Relaxed crystal structures

Pm2Ti2O7 (Fd-3m), relaxed in r2SCAN:
{"group": "Fd-3m", "origin": 2, "cell": {"a": 10.275}, "sites": [["Pm", "16d", 0.5, 0.5, 0.5], ["Ti", "16c", 0, 0, 0], ["O", "48f", 0.3255, 0.125, 0.125], ["O", "8b", 0.375, 0.375, 0.375]]}

Pm2Ti2O7 (P21), relaxed in r2SCAN:
{"group": "P2_1", "cell": {"a": 7.631, "b": 5.453, "c": 13.097, "beta": 98.46}, "sites": [["Pm", "2a", 0.1446, 0, 0.0699], ["Pm", "2a", 0.2302, 0.4031, 0.4133], ["Pm", "2a", 0.2823, 0.8894, 0.6236], ["Pm", "2a", 0.3514, 0.4284, 0.883], ["Ti", "2a", 0.0314, 0.4061, 0.6203], ["Ti", "2a", 0.0722, 0.93, 0.8203], ["Ti", "2a", 0.4135, 0.4386, 0.1741], ["Ti", "2a", 0.4714, 0.9046, 0.377], ["O", "2a", 0.02, 0.0852, 0.682], ["O", "2a", 0.0463, 0.6672, 0.5208], ["O", "2a", 0.077, 0.1996, 0.9059], ["O", "2a", 0.1194, 0.5992, 0.7288], ["O", "2a", 0.1316, 0.7132, 0.929], ["O", "2a", 0.1738, 0.3338, 0.1937], ["O", "2a", 0.2225, 0.9627, 0.3895], ["O", "2a", 0.2728, 0.3107, 0.5918], ["O", "2a", 0.3272, 0.0008, 0.806], ["O", "2a", 0.3717, 0.7248, 0.113], ["O", "2a", 0.4099, 0.2309, 0.0577], ["O", "2a", 0.4308, 0.5818, 0.3195], ["O", "2a", 0.4648, 0.6658, 0.5226], ["O", "2a", 0.4946, 0.5961, 0.7316]]}

Ac4Ti3O12 (R-3), relaxed in r2SCAN:
{"group": "R-3", "cell": {"a": 5.635, "c": 26.911}, "sites": [["Ac", "6c", 0, 0, 0.1327], ["Ac", "6c", 0, 0, 0.289], ["Ti", "3a", 0, 0, 0], ["Ti", "6c", 0, 0, 0.4244], ["O", "18f", 0.2001, 0.3305, 0.0411], ["O", "18f", 0.4585, 0.0024, 0.1218]]}

Ac4Ti3O12 (I4/mmm), relaxed in r2SCAN:
{"group": "I4/mmm", "cell": {"a": 3.934, "c": 33.741}, "sites": [["Ac", "4e", 0, 0, 0.2913], ["Ac", "4e", 0, 0, 0.4359], ["Ti", "2a", 0, 0, 0], ["Ti", "4e", 0, 0, 0.1262], ["O", "4c", 0, 0.5, 0], ["O", "4d", 0, 0.5, 0.25], ["O", "4e", 0, 0, 0.057], ["O", "4e", 0, 0, 0.1777], ["O", "8g", 0, 0.5, 0.1152]]}

Ac4Ti3O12 (P63), relaxed in r2SCAN:
{"group": "P6_3", "cell": {"a": 5.634, "c": 18.274}, "sites": [["Ac", "2b", "1/3", "2/3", 0.003], ["Ac", "2b", "2/3", "1/3", 0.127], ["Ac", "2a", 0, 0, 0.2666], ["Ac", "2b", "1/3", "2/3", 0.3979], ["Ti", "2a", 0, 0, 0.0581], ["Ti", "2b", "1/3", "2/3", 0.1926], ["Ti", "2b", "2/3", "1/3", 0.3211], ["O", "6c", 0.8631, 0.6633, 0.0121], ["O", "6c", 0.1374, 0.3391, 0.13], ["O", "6c", 0.5366, 0.9979, 0.2511], ["O", "6c", 0.7789, 0.6492, 0.3745]]}
